Relaxed crystal structures

Sn2WO5 (P21/c), relaxed in HSE06+D3:
{"group": "P2_1/c", "cell": {"a": 7.923, "b": 13.594, "c": 10.576, "beta": 114.27}, "sites": [["Sn", "4e", 0.0564, 0.1501, 0.1069], ["Sn", "4e", 0.1892, 0.1011, 0.7994], ["Sn", "4e", 0.2637, 0.6472, 0.0432], ["Sn", "4e", 0.4069, 0.5999, 0.7286], ["W", "4e", 0.2222, 0.1663, 0.4632], ["W", "4e", 0.4347, 0.6752, 0.3961], ["O", "4e", 0.0146, 0.2143, 0.4869], ["O", "4e", 0.1479, 0.0568, 0.3773], ["O", "4e", 0.1705, 0.2357, 0.2922], ["O", "4e", 0.2255, 0.7196, 0.4187], ["O", "4e", 0.3054, 0.1124, 0.6509], ["O", "4e", 0.3089, 0.1825, 0.0612], ["O", "4e", 0.3576, 0.565, 0.307], ["O", "4e", 0.3759, 0.7435, 0.2224], ["O", "4e", 0.4782, 0.1204, 0.9193], ["O", "4e", 0.4815, 0.1758, 0.5143]]}

Sn5Te6 (R-3m), relaxed in HSE06+D3:
{"group": "R-3m", "cell": {"a": 4.278, "c": 62.353}, "sites": [["Sn", "3a", 0, 0, 0], ["Sn", "6c", 0, 0, 0.2738], ["Sn", "6c", 0, 0, 0.4533], ["Te", "6c", 0, 0, 0.0866], ["Te", "6c", 0, 0, 0.1881], ["Te", "6c", 0, 0, 0.3622]]}

BiScTe3 (R3m), relaxed in HSE06+D3:
{"group": "R3m", "cell": {"a": 4.163, "c": 29.848}, "sites": [["Bi", "3a", 0, 0, 0], ["Sc", "3a", 0, 0, 0.2009], ["Te", "3a", 0, 0, 0.3915], ["Te", "3a", 0, 0, 0.5923], ["Te", "3a", 0, 0, 0.8163]]}

AsO2 (Pnma), relaxed in HSE06+D3:
{"group": "Pnma", "cell": {"a": 8.517, "b": 5.232, "c": 7.212}, "sites": [["As", "4c", 0.073, 0.25, 0.173], ["As", "4c", 0.2667, 0.25, 0.8024], ["O", "4c", 0.2466, 0.25, 0.0529], ["O", "4c", 0.409, 0.25, 0.4421], ["O", "8d", 0.0869, 0.5044, 0.3199]]}

Sn2Te3 (R-3m), relaxed in HSE06+D3:
{"group": "R-3m", "cell": {"a": 4.175, "c": 29.23}, "sites": [["Sn", "6c", 0, 0, 0.3987], ["Te", "3a", 0, 0, 0], ["Te", "6c", 0, 0, 0.2114]]}

Sn2Te3 (Pnma), relaxed in HSE06+D3:
{"group": "Pnma", "cell": {"a": 9.107, "b": 4.249, "c": 15.351}, "sites": [["Sn", "4c", 0.1648, 0.25, 0.0574], ["Sn", "4c", 0.515, 0.75, 0.165], ["Te", "4c", 0.9701, 0.75, 0.1169], ["Te", "4c", 0.3555, 0.75, 0.99], ["Te", "4c", 0.3086, 0.25, 0.2222]]}
